Relaxed structures: I41/amd Sn(101) on P6/mmm MgB2(10-11)

4 cells of Sn(101) on 6 of MgB2(10-11), with [1-1-1] along [1-210]; the film is strained by +4.8% and −0.8% in the plane and −1.7% along its normal. The learned potential PET-MAD placed the film on the substrate, for up to three pairs of terminations. DFT then relaxed up to 6 Å on each side of the interface, with the rest of the substrate held and the rest of the film rigid, and the same atoms of each slab alone.

The interface (B72Mg36Sn40), relaxed in r2SCAN+rVV10:
148
Lattice="-9.2025 0 0 -3.0675 -8.7744 0 0 0 38.4" pbc="T T F"
B -9.201 -5.967 6.987
B -6.134 -5.967 6.987
B -3.066 -5.967 6.987
B -7.668 -1.579 6.987
B -4.6 -1.579 6.987
B -1.532 -1.579 6.987
Mg -10.74 -7.955 7.117
Mg -7.673 -7.955 7.117
Mg -4.605 -7.955 7.117
Mg -9.207 -3.567 7.117
Mg -6.139 -3.567 7.117
Mg -3.072 -3.567 7.117
B -10.736 -5.517 7.328
B -7.669 -5.517 7.328
B -4.601 -5.517 7.328
B -9.202 -1.13 7.328
B -6.135 -1.13 7.328
B -3.067 -1.13 7.328
B -10.736 -4.439 8.901
B -7.668 -4.439 8.901
B -4.601 -4.439 8.901
B -9.202 -0.052 8.901
B -6.135 -0.052 8.901
B -3.067 -0.052 8.901
Mg -9.204 -6.415 9.34
Mg -6.137 -6.415 9.34
Mg -3.069 -6.415 9.34
Mg -7.671 -2.028 9.34
Mg -4.603 -2.028 9.34
Mg -1.535 -2.028 9.34
B -10.736 -8.356 9.582
B -7.669 -8.356 9.582
B -4.601 -8.356 9.582
B -9.203 -3.969 9.582
B -6.135 -3.969 9.582
B -3.068 -3.969 9.582
B -10.736 -7.293 11.012
B -7.668 -7.293 11.012
B -4.601 -7.293 11.012
B -9.202 -2.906 11.012
B -6.135 -2.906 11.012
B -3.067 -2.906 11.012
Mg -10.738 -4.821 11.378
Mg -7.671 -4.821 11.378
Mg -4.603 -4.821 11.378
Mg -9.204 -0.434 11.378
Mg -6.137 -0.434 11.378
Mg -3.07 -0.434 11.378
B -9.203 -6.751 11.706
B -6.135 -6.751 11.706
B -3.067 -6.751 11.706
B -7.669 -2.364 11.706
B -4.601 -2.364 11.706
B -1.534 -2.364 11.706
B -9.203 -5.679 13.115
B -6.135 -5.679 13.115
B -3.067 -5.679 13.115
B -7.669 -1.292 13.115
B -4.601 -1.292 13.115
B -1.534 -1.292 13.115
Mg -10.735 -7.607 13.471
Mg -7.667 -7.609 13.472
Mg -4.601 -7.608 13.47
Mg -9.201 -3.226 13.467
Mg -6.133 -3.227 13.475
Mg -3.068 -3.226 13.473
B -10.738 -5.159 13.81
B -7.667 -5.159 13.813
B -4.602 -5.159 13.813
B -9.205 -0.759 13.816
B -6.136 -0.761 13.816
B -3.068 -0.761 13.816
B -3.066 -8.442 15.246
B -9.2 -8.441 15.257
B -6.136 -8.445 15.254
B -7.665 -4.08 15.257
B -4.6 -4.083 15.264
B -1.535 -4.078 15.253
Mg -7.666 -1.613 15.54
Mg -4.603 -1.612 15.545
Mg -1.536 -1.616 15.538
Mg -9.195 -5.992 15.564
Mg -6.131 -5.991 15.566
Mg -3.069 -5.991 15.561
B -10.74 -7.941 15.922
B -7.662 -7.934 15.937
B -4.602 -7.943 15.928
B -9.203 -3.564 15.911
B -6.13 -3.567 15.925
B -3.073 -3.562 15.925
B -10.724 -6.843 17.409
B -4.596 -6.85 17.45
B -9.205 -2.467 17.372
B -6.135 -2.458 17.372
B -3.072 -2.468 17.381
B -7.673 -6.85 17.455
Mg -7.662 -4.393 17.718
Mg -1.541 -4.394 17.694
Mg -9.211 -0.067 17.661
Mg -3.071 -0.055 17.663
Mg -6.138 -0.013 17.702
Mg -4.596 -4.404 17.819
B -7.675 -2.01 17.941
B -4.607 -2.013 17.95
B -6.129 -6.476 18.029
B -3.057 -6.479 17.99
B -9.204 -6.416 18.039
B -1.532 -2.014 17.96
Sn -11.59 -7.198 20.209
Sn -9.223 -5.314 20.201
Sn -7.607 -1.264 20.174
Sn -4.681 -1.161 20.206
Sn -1.54 -1.201 20.208
Sn -6.148 -7.377 20.471
Sn -6.362 -4.372 20.489
Sn -2.8 -4.059 20.487
Sn -3.975 -6.304 22.73
Sn -9.184 -1.969 22.725
Sn -8.594 -6.444 22.85
Sn -4.59 -1.976 23.003
Sn -6.926 -3.855 23.435
Sn -10.955 -8.18 23.517
Sn -6.246 -8.195 23.548
Sn -2.34 -3.827 23.46
Sn -9.707 -5.27 25.463
Sn -5.105 -5.27 25.463
Sn -5.872 -0.883 25.463
Sn -1.271 -0.883 25.463
Sn -7.379 -7.155 26.214
Sn -2.778 -7.155 26.214
Sn -8.146 -2.768 26.214
Sn -3.545 -2.768 26.214
Sn -10.245 -8.621 28.314
Sn -5.644 -8.621 28.314
Sn -6.411 -4.234 28.314
Sn -1.81 -4.234 28.314
Sn -8.66 -6.146 28.911
Sn -4.059 -6.146 28.911
Sn -9.427 -1.759 28.911
Sn -4.826 -1.759 28.911
Sn -11.469 -7.624 30.953
Sn -6.868 -7.624 30.953
Sn -7.635 -3.236 30.953
Sn -3.033 -3.236 30.953
Sn -9.982 -5.063 31.442
Sn -5.381 -5.063 31.442
Sn -6.147 -0.675 31.442
Sn -1.546 -0.675 31.442

The strained slab of I41/amd Sn(101) alone (Sn40), relaxed in r2SCAN+rVV10:
40
Lattice="-9.2025 0 0 -3.0675 -8.7744 0 0 0 25.6" pbc="T T F"
Sn -7.202 -7.288 7.341
Sn -2.601 -7.286 7.34
Sn -7.969 -2.9 7.34
Sn -3.368 -2.899 7.341
Sn -10.319 -4.719 7.719
Sn -5.718 -4.72 7.717
Sn -6.485 -0.333 7.718
Sn -1.883 -0.332 7.721
Sn -8.613 -6.138 9.741
Sn -4.011 -6.139 9.741
Sn -9.378 -1.754 9.741
Sn -4.778 -1.75 9.741
Sn -10.807 -8.095 10.377
Sn -6.206 -8.095 10.38
Sn -6.971 -3.709 10.377
Sn -2.371 -3.708 10.379
Sn -9.817 -5.199 12.427
Sn -5.215 -5.199 12.427
Sn -5.982 -0.811 12.427
Sn -1.381 -0.811 12.427
Sn -7.489 -7.084 13.178
Sn -2.888 -7.084 13.178
Sn -8.256 -2.697 13.178
Sn -3.655 -2.697 13.178
Sn -10.355 -8.55 15.278
Sn -5.754 -8.55 15.278
Sn -6.521 -4.162 15.278
Sn -1.92 -4.162 15.278
Sn -8.77 -6.075 15.876
Sn -4.169 -6.075 15.876
Sn -9.537 -1.688 15.876
Sn -4.936 -1.688 15.876
Sn -11.579 -7.552 17.918
Sn -6.978 -7.552 17.918
Sn -7.745 -3.165 17.918
Sn -3.143 -3.165 17.918
Sn -10.092 -4.991 18.407
Sn -5.491 -4.991 18.407
Sn -6.257 -0.604 18.407
Sn -1.656 -0.604 18.407
